Relaxed structures from a DFT study of F on O's site in amorphous In-Zn oxide (In:Zn = 1:1)

They can include metastable forms and reference structures, such as a clean host or a free molecule. Learned potentials proposed many of the starting structures, and made any amorphous part.

A periodic cell (FIn36O89Zn36, charge +1), relaxed in r2SCAN:
162
Lattice="12.8171 0 0 0 12.8171 0 0 0 12.8171" pbc="T T T"
O 6.646 0.535 0.069
O 12.761 1.151 0.084
O 1.204 6.068 0.124
Zn 6.829 7.352 0.148
In 1.909 2.123 0.212
O 11.184 6.136 0.253
O 12.699 8.923 0.342
O 4.488 10.368 0.531
O 4.018 2.585 0.61
In 8.01 2.12 0.704
O 9.772 3.33 0.697
O 7.358 9.134 0.798
Zn 11.376 10.17 0.857
O 1.016 11.339 0.915
In 5.473 4.357 0.966
In 6.362 11.37 0.988
Zn 12.726 7.117 1.095
Zn 2.375 4.941 1.216
In 3.081 11.854 1.187
Zn 9.546 12.277 1.22
O 6.622 5.986 1.413
O 2.712 7.869 1.393
Zn 1.298 9.419 1.619
O 1.244 3.555 1.75
In 9.954 5.095 1.69
O 11.286 11.9 1.916
In 0.266 0.181 2.128
O 2.322 0.84 2.088
O 6.317 2.77 2.162
In 4.193 8.944 2.198
O 8.132 11.351 2.164
O 4.951 12.427 2.301
In 4.437 1.66 2.448
O 9.208 6.973 2.542
O 10.493 9.394 2.53
In 8.375 9.162 2.575
F 4.043 4.821 2.691
O 8.731 1.39 2.803
O 2.68 10.302 2.776
O 0.201 7.826 2.905
Zn 7.488 6.049 3.126
O 5.835 9.632 3.155
O 8.54 4.404 3.329
O 11.415 5.035 3.27
O 12.248 1.616 3.501
In 0.196 3.65 3.499
In 11.062 7.62 3.596
Zn 7.522 2.754 3.699
Zn 8.165 12.578 3.709
In 11.268 10.93 3.803
Zn 10.342 1.531 3.927
Zn 5.184 11.363 3.965
Zn 1.675 7.512 4.083
O 0.372 11.766 4.085
O 4.092 2.126 4.371
O 6.197 6.414 4.544
O 3.69 7.753 4.465
O 1.943 5.574 4.601
In 4.101 5.675 4.609
Zn 6.014 8.348 4.633
O 8.122 8.911 4.629
Zn 2.024 10.757 4.562
O 9.991 12.391 4.619
In 9.888 4.864 4.89
O 6.787 12.056 4.89
Zn 0.125 0.622 5.17
Zn 3.443 0.589 5.242
O 11.227 9.444 5.259
O 3.757 11.517 5.279
O 10.177 2.846 5.426
O 10.44 6.775 5.355
O 6.975 2.109 5.495
O 0.277 3.412 5.546
O 1.463 9.055 5.511
Zn 7.383 10.433 5.748
Zn 5.15 2.714 5.862
O 1.763 0.775 6.024
O 5.716 9.462 6.181
O 4.884 4.585 6.269
In 9.468 8.422 6.288
O 8.309 4.821 6.351
In 1.19 5.002 6.516
Zn 6.915 0.315 6.566
In 6.689 5.992 6.629
In 3.208 8.242 6.556
In 10.209 12.081 6.71
O 11.817 0.6 6.812
In 8.455 2.824 6.836
In 12.624 9.365 6.84
In 11.729 2.751 7.037
O 8.885 10.461 6.979
Zn 4.68 11.087 7.021
O 4.337 1.498 7.229
O 8.769 0.67 7.288
O 4.968 6.966 7.423
O 7.833 7.632 7.421
O 2.294 6.535 7.453
O 11.021 8.216 7.745
In 2.27 1.649 7.774
O 12.318 4.864 7.819
O 6.279 11.803 7.825
Zn 5.904 8.688 7.902
O 3.562 9.759 7.872
O 2.3 3.814 8.009
O 11.622 10.999 8.042
In 3.964 5.159 8.189
O 10.073 3.024 8.278
O 0.912 8.822 8.503
O 0.3 2.055 8.601
O 7.208 2.499 8.619
Zn 7.849 10.965 8.673
Zn 5.323 1.937 8.803
In 11.761 6.675 8.903
O 2.002 12.677 8.971
In 12.617 12.741 8.962
Zn 10.783 9.616 9.231
In 9.097 1.4 9.324
Zn 1.876 7.229 9.377
In 2.144 10.326 9.367
In 8.215 7.393 9.493
In 0.706 3.846 9.61
O 4.856 3.753 9.628
O 6.834 5.785 9.57
O 8.868 9.533 9.676
O 9.95 6.074 9.81
O 6.179 8.61 9.752
Zn 10.155 4.173 9.882
O 8.382 12.375 10.017
O 0.51 5.946 10.109
O 3.514 6.166 10.088
O 11.026 0.649 10.213
Zn 5.346 6.862 10.242
In 7.028 3.853 10.269
Zn 3.398 0.02 10.439
O 3.788 10.975 10.397
O 5.152 0.907 10.451
O 11.459 8.281 10.531
O 0.364 11.095 10.531
O 8.941 2.934 10.794
O 2.114 8.556 10.918
Zn 6.714 12.655 10.945
O 11.798 3.756 11
Zn 3.584 4.285 11.039
O 1.95 3.304 11.242
Zn 9.979 12.206 11.228
Zn 0.23 9.136 11.251
In 4.999 9.681 11.298
Zn 10.327 7.073 11.621
O 8.401 7.501 11.665
O 6.697 10.861 11.689
In 8.384 9.618 11.757
Zn 12.639 5.249 11.92
Zn 0.759 12.246 12.007
In 10.993 2.168 12.138
O 5.064 7.722 12.059
O 2.61 0.252 12.187
Zn 5.23 1.77 12.179
O 6.551 3.335 12.243
In 2.97 7.146 12.235
O 9.978 10.744 12.441
O 9.509 0.763 12.659
O 3.839 5.223 12.768

A periodic cell (FIn36O89Zn36, charge +1), relaxed in HSE06:
162
Lattice="12.8171 0 0 0 12.8171 0 0 0 12.8171" pbc="T T T"
O 6.676 0.573 0.05
O 12.758 1.162 0.085
O 1.22 6.075 0.117
Zn 6.863 7.35 0.127
In 1.902 2.13 0.224
O 11.192 6.125 0.24
O 12.696 8.929 0.349
O 4.525 10.478 0.468
O 4.009 2.585 0.62
In 8.02 2.141 0.719
O 9.762 3.352 0.693
O 7.343 9.149 0.8
Zn 11.356 10.161 0.861
O 1.032 11.351 0.902
In 6.386 11.463 0.947
In 5.483 4.375 0.985
Zn 12.723 7.113 1.089
Zn 2.38 4.946 1.228
In 3.078 11.899 1.175
Zn 9.557 12.272 1.206
O 2.738 7.912 1.348
O 6.625 6.002 1.408
Zn 1.324 9.432 1.587
In 9.955 5.104 1.697
O 1.252 3.558 1.767
O 11.292 11.902 1.908
In 4.262 9.017 1.985
In 0.26 0.178 2.113
O 2.308 0.849 2.082
O 8.113 11.372 2.144
O 6.297 2.786 2.172
O 4.96 12.455 2.283
In 4.43 1.678 2.452
O 9.225 6.969 2.53
O 10.462 9.423 2.519
In 8.337 9.173 2.578
F 4.032 4.88 2.728
O 2.737 10.31 2.717
O 8.719 1.413 2.808
O 0.166 7.792 2.906
Zn 7.461 6.09 3.142
O 5.785 9.567 3.174
O 8.514 4.437 3.326
O 11.392 4.947 3.265
O 12.245 1.602 3.489
In 0.182 3.622 3.501
In 11.021 7.676 3.594
Zn 7.514 2.781 3.705
Zn 8.17 12.588 3.701
In 11.256 10.948 3.789
Zn 10.338 1.547 3.932
Zn 5.209 11.358 3.926
O 0.367 11.768 4.046
Zn 1.63 7.503 4.108
O 4.093 2.085 4.373
Zn 2.041 10.773 4.487
O 1.894 5.571 4.628
O 6.135 6.453 4.551
O 8.238 8.906 4.601
O 9.996 12.402 4.611
In 4.043 5.671 4.679
O 3.613 7.731 4.733
Zn 5.631 8.346 4.695
In 9.873 4.871 4.872
O 6.814 12.008 4.883
Zn 0.14 0.621 5.158
O 11.208 9.465 5.235
Zn 3.447 0.568 5.271
O 10.468 6.763 5.333
O 3.781 11.491 5.25
O 10.172 2.864 5.431
O 1.366 9.121 5.442
O 6.974 2.101 5.5
O 0.308 3.342 5.545
Zn 7.442 10.347 5.683
Zn 5.144 2.709 5.857
O 1.765 0.69 6.054
O 5.82 9.444 6.234
O 4.833 4.569 6.262
O 8.262 4.805 6.292
In 9.493 8.4 6.287
Zn 6.949 0.286 6.546
In 1.199 4.935 6.526
In 6.716 6.06 6.591
In 2.867 8.301 6.702
In 10.202 12.092 6.697
O 11.812 0.59 6.8
In 8.44 2.839 6.836
In 12.58 9.436 6.812
Zn 4.752 11.065 6.945
In 11.716 2.736 7.025
O 8.917 10.467 6.976
O 4.317 1.516 7.244
O 8.787 0.69 7.279
O 7.963 7.55 7.442
O 2.305 6.453 7.496
O 5.088 6.827 7.633
O 11.094 8.206 7.719
In 2.26 1.624 7.767
O 12.312 4.837 7.778
O 6.277 11.835 7.844
O 3.721 9.691 7.923
O 2.296 3.779 8.037
Zn 5.623 8.7 7.984
O 11.634 10.996 8.035
In 3.982 5.106 8.212
O 10.069 3.036 8.264
O 1.145 8.856 8.261
O 0.295 2.038 8.586
O 7.219 2.519 8.631
Zn 7.858 10.969 8.643
Zn 5.335 1.941 8.804
In 11.72 6.612 8.858
In 12.621 12.731 8.948
O 1.999 12.665 8.976
Zn 10.761 9.587 9.209
In 9.119 1.412 9.304
Zn 1.855 7.157 9.407
In 2.181 10.313 9.384
In 8.186 7.412 9.509
In 0.702 3.803 9.618
O 4.87 3.751 9.657
O 8.869 9.546 9.684
O 6.898 5.799 9.845
O 9.948 6.067 9.807
O 6.191 8.609 9.783
Zn 10.154 4.163 9.895
O 8.39 12.403 9.992
O 0.467 5.902 10.072
O 3.503 6.148 10.137
O 11.041 0.634 10.186
In 7.043 3.833 10.307
Zn 5.337 6.849 10.262
Zn 3.408 0.01 10.445
O 3.787 10.957 10.426
O 5.146 0.918 10.46
O 11.503 8.26 10.476
O 0.398 11.072 10.515
O 8.951 2.912 10.791
O 2.07 8.524 10.868
Zn 6.726 12.685 10.91
O 11.803 3.733 11.006
Zn 3.581 4.279 11.065
Zn 9.959 12.238 11.221
O 1.934 3.313 11.263
Zn 0.218 9.146 11.266
In 5.062 9.702 11.284
Zn 10.352 7.071 11.592
O 8.45 7.554 11.679
O 6.735 10.895 11.681
In 8.398 9.64 11.765
Zn 12.649 5.244 11.916
Zn 0.771 12.251 11.993
O 5.041 7.777 12.1
O 2.605 0.273 12.183
Zn 5.241 1.791 12.189
In 10.991 2.18 12.16
In 2.971 7.136 12.211
O 6.564 3.339 12.277
O 9.985 10.763 12.426
O 9.522 0.783 12.67
O 3.854 5.226 12.793

A periodic cell (FIn36O89Zn36, charge -1), relaxed in r2SCAN:
162
Lattice="12.8171 0 0 0 12.8171 0 0 0 12.8171" pbc="T T T"
O -0.001 0.84 0.015
In 8.096 2.323 0.062
O 3.545 5.075 0.057
O 1.108 6.164 0.213
Zn 6.844 7.374 0.192
O 11.118 6.168 0.259
O 12.623 9.001 0.353
O 3.953 2.514 0.532
O 0.354 3.478 0.522
O 9.752 3.481 0.63
O 4.548 10.384 0.591
O 7.378 9.174 0.782
Zn 11.276 10.251 0.859
In 6.417 11.484 0.945
In 5.325 4.388 0.979
O 1.077 11.281 0.987
Zn 12.596 7.213 1.099
In 3.119 11.869 1.229
Zn 1.833 4.731 1.313
O 6.525 6.002 1.429
Zn 9.552 12.709 1.435
O 2.707 7.973 1.457
In 9.903 5.186 1.729
Zn 1.288 9.425 1.66
O 11.259 11.95 1.941
O 2.303 0.916 2.026
In 0.295 0.16 2.131
O 6.254 2.796 2.072
O 8.159 11.454 2.132
In 4.22 8.979 2.302
O 4.998 12.492 2.274
In 4.409 1.723 2.426
O 10.478 9.415 2.542
O 9.117 7.045 2.555
In 8.349 9.247 2.588
O 8.883 1.344 2.826
F 4.168 4.742 2.845
O 2.759 10.386 2.844
O 0.188 7.924 2.914
Zn 7.431 6.059 3.133
O 5.911 9.662 3.193
O 8.525 4.431 3.323
O 11.374 5.174 3.274
O 12.313 1.692 3.44
In 0.36 3.83 3.398
Zn 7.563 2.716 3.483
In 11.035 7.626 3.608
In 11.295 10.926 3.811
Zn 8.195 12.601 3.775
Zn 5.205 11.407 3.944
Zn 10.441 1.546 3.986
Zn 1.703 7.552 4.025
O 0.386 11.795 4.087
O 4.077 2.124 4.361
O 3.741 7.851 4.438
O 6.237 6.474 4.609
Zn 2.042 10.81 4.6
O 10.021 12.37 4.643
In 4.165 5.756 4.653
Zn 6.054 8.403 4.711
O 8.171 8.976 4.65
O 2.037 5.744 4.768
In 9.885 4.875 4.893
O 6.795 12.067 4.91
Zn 0.162 0.731 5.111
Zn 3.481 0.613 5.298
O 11.24 9.427 5.262
O 3.799 11.539 5.295
O 7.003 2.103 5.381
O 10.17 2.86 5.441
O 10.418 6.788 5.375
O 0.175 3.507 5.501
O 1.465 9.09 5.51
Zn 5.202 2.749 5.781
Zn 7.441 10.468 5.774
O 1.767 0.763 6.032
O 5.804 9.523 6.247
O 4.936 4.593 6.292
In 9.479 8.43 6.314
O 8.309 4.832 6.361
In 1.145 5.013 6.533
Zn 6.903 0.35 6.565
In 3.105 8.194 6.577
O 11.835 0.616 6.748
In 6.7 6.016 6.712
In 10.249 12.087 6.726
In 8.43 2.82 6.78
In 12.627 9.326 6.849
In 11.701 2.764 7.046
O 8.922 10.481 7.02
Zn 4.714 11.109 7.007
O 4.326 1.496 7.143
O 8.77 0.663 7.248
O 4.897 6.994 7.371
O 7.855 7.647 7.427
O 2.245 6.514 7.552
In 2.267 1.667 7.779
O 11.04 8.178 7.772
O 2.273 3.809 7.949
O 12.287 4.85 7.862
O 3.645 9.704 7.871
O 6.265 11.877 7.882
Zn 5.684 8.747 7.982
O 11.671 10.949 7.994
In 3.928 5.149 8.167
O 10.013 3.03 8.297
O 7.151 2.465 8.504
O 0.988 8.776 8.466
O 0.286 2.036 8.559
Zn 5.283 1.877 8.735
Zn 7.868 11.002 8.673
O 2.023 12.639 8.925
In 12.661 12.699 8.883
In 11.711 6.612 8.97
Zn 10.782 9.607 9.234
In 9.1 1.365 9.285
O 6.747 5.813 9.397
In 2.187 10.237 9.38
O 4.797 3.71 9.545
Zn 1.842 7.148 9.465
In 8.163 7.422 9.486
In 0.655 3.812 9.61
O 8.855 9.531 9.662
O 9.865 6.027 9.839
O 6.128 8.588 9.8
O 10.975 0.478 9.929
Zn 10.07 4.1 9.968
O 8.367 12.385 10.048
In 6.884 3.877 10.093
O 3.513 6.088 10.121
O 0.476 5.878 10.194
Zn 5.295 6.852 10.269
O 5.101 0.9 10.402
O 3.832 10.911 10.381
Zn 3.382 12.779 10.397
O 11.443 8.238 10.521
O 0.416 10.977 10.488
O 8.678 2.903 10.775
Zn 6.639 12.62 10.818
O 2.098 2.994 10.914
O 11.712 3.686 10.941
Zn 3.543 4.244 11.042
O 2.115 8.479 10.974
Zn 0.219 9.066 11.277
Zn 10.079 12.309 11.272
In 4.979 9.634 11.405
Zn 10.27 7.054 11.61
O 8.348 7.524 11.649
In 8.39 9.669 11.743
O 6.664 10.876 11.678
Zn 0.801 12.03 12.011
Zn 5.213 1.784 12.129
O 6.379 3.494 12.12
Zn 12.604 5.096 12.071
O 5.025 7.643 12.115
O 2.648 0.107 12.167
O 10.015 10.755 12.327
In 2.924 7.072 12.378
O 9.76 0.926 12.643
In 11.384 2.366 12.579
O 6.749 0.635 12.727
In 1.89 2.015 12.806

A periodic cell (FIn36O89Zn36, charge -1), relaxed in HSE06:
162
Lattice="12.8171 0 0 0 12.8171 0 0 0 12.8171" pbc="T T T"
O 0.004 0.841 0.014
O 3.58 5.079 0.051
O 1.136 6.164 0.217
Zn 6.878 7.372 0.179
O 11.134 6.156 0.258
O 12.623 9 0.372
O 3.935 2.503 0.531
O 0.377 3.477 0.47
O 4.583 10.492 0.533
O 9.78 3.484 0.621
O 7.386 9.174 0.789
Zn 11.257 10.25 0.859
In 6.439 11.585 0.922
In 5.326 4.396 1.002
O 1.087 11.289 0.986
Zn 12.613 7.202 1.102
In 3.109 11.912 1.223
Zn 1.822 4.729 1.345
O 6.548 5.994 1.4
O 2.741 8.007 1.418
Zn 9.562 12.754 1.457
In 9.922 5.178 1.738
Zn 1.301 9.43 1.653
O 11.255 11.953 1.939
O 2.28 0.922 2.021
In 0.283 0.159 2.122
In 4.276 9.063 2.096
O 8.149 11.47 2.112
O 6.121 2.854 2.192
O 4.99 12.533 2.259
In 4.333 1.749 2.456
O 9.142 7.033 2.541
O 10.465 9.429 2.538
In 8.336 9.249 2.591
O 8.874 1.352 2.847
F 4.096 4.864 2.833
O 2.805 10.388 2.804
O 0.169 7.901 2.927
Zn 7.416 6.081 3.125
O 5.858 9.622 3.201
O 8.509 4.445 3.306
O 11.359 5.114 3.289
O 12.309 1.669 3.447
In 0.366 3.818 3.433
Zn 7.543 2.728 3.472
In 11.009 7.653 3.607
In 11.296 10.928 3.803
Zn 8.207 12.588 3.777
Zn 5.211 11.419 3.911
Zn 10.439 1.556 4.004
Zn 1.655 7.564 4.101
O 0.39 11.781 4.056
O 4.001 2.112 4.391
O 6.178 6.501 4.579
O 8.251 8.976 4.622
Zn 2.063 10.802 4.561
O 10.032 12.363 4.64
In 4.094 5.742 4.699
O 3.691 7.824 4.668
Zn 5.716 8.401 4.735
O 1.968 5.737 4.796
In 9.858 4.883 4.874
O 6.809 12.028 4.9
Zn 0.176 0.716 5.11
O 11.238 9.437 5.251
O 3.82 11.525 5.279
Zn 3.465 0.593 5.353
O 6.982 2.091 5.394
O 10.156 2.882 5.446
O 10.415 6.784 5.356
O 0.208 3.44 5.527
O 1.422 9.124 5.497
Zn 7.461 10.394 5.715
Zn 5.174 2.739 5.773
O 1.749 0.668 6.092
O 4.903 4.589 6.277
O 8.258 4.824 6.312
In 9.49 8.419 6.308
O 5.854 9.496 6.287
Zn 6.925 0.322 6.544
In 1.15 4.962 6.555
In 6.697 6.067 6.629
O 11.817 0.608 6.741
In 2.944 8.215 6.703
In 10.242 12.081 6.714
In 8.406 2.832 6.771
In 12.606 9.36 6.837
In 11.685 2.753 7.033
O 8.931 10.479 7.008
Zn 4.754 11.081 6.977
O 8.782 0.672 7.227
O 4.301 1.507 7.168
O 7.922 7.585 7.44
O 4.949 6.927 7.466
O 2.26 6.45 7.585
In 2.25 1.661 7.784
O 12.284 4.846 7.846
O 11.078 8.171 7.754
O 3.694 9.694 7.903
O 6.268 11.889 7.886
O 2.282 3.788 7.97
Zn 5.608 8.719 8.017
O 11.679 10.947 7.987
In 3.95 5.127 8.183
O 10.003 3.038 8.271
O 1.121 8.777 8.326
O 0.269 2.042 8.538
O 7.157 2.478 8.51
Zn 5.294 1.876 8.741
Zn 7.879 11.004 8.652
In 12.66 12.706 8.844
In 11.699 6.59 8.948
O 2 12.661 8.953
In 9.121 1.366 9.246
Zn 10.771 9.587 9.226
In 2.193 10.214 9.409
Zn 1.84 7.098 9.488
In 8.164 7.423 9.5
O 4.816 3.714 9.559
In 0.649 3.79 9.609
O 6.791 5.826 9.596
O 8.853 9.531 9.664
O 9.879 6.025 9.834
O 6.141 8.597 9.822
O 10.978 0.458 9.884
Zn 10.087 4.098 9.947
O 8.376 12.41 10.026
In 6.885 3.868 10.113
O 3.524 6.084 10.148
O 0.455 5.849 10.176
Zn 5.301 6.858 10.316
O 5.104 0.909 10.423
O 3.819 10.901 10.403
Zn 3.39 12.775 10.402
O 11.475 8.219 10.489
O 0.44 10.945 10.489
O 8.691 2.897 10.739
Zn 6.657 12.643 10.798
O 2.098 2.99 10.897
O 11.716 3.668 10.928
O 2.091 8.449 10.951
Zn 3.538 4.24 11.051
Zn 0.211 9.062 11.302
Zn 10.077 12.326 11.259
In 5.037 9.669 11.382
Zn 10.296 7.048 11.601
O 8.39 7.558 11.655
O 6.706 10.909 11.686
In 8.405 9.679 11.75
Zn 0.813 12.028 12.003
Zn 12.623 5.095 12.067
O 2.644 0.115 12.166
Zn 5.238 1.797 12.16
O 6.42 3.48 12.156
O 5.016 7.712 12.152
O 10.054 10.737 12.271
In 2.936 7.06 12.365
O 9.802 0.934 12.64
In 11.421 2.381 12.582
O 6.801 0.676 12.721
In 1.89 2.017 12.783
In 8.17 2.339 12.781
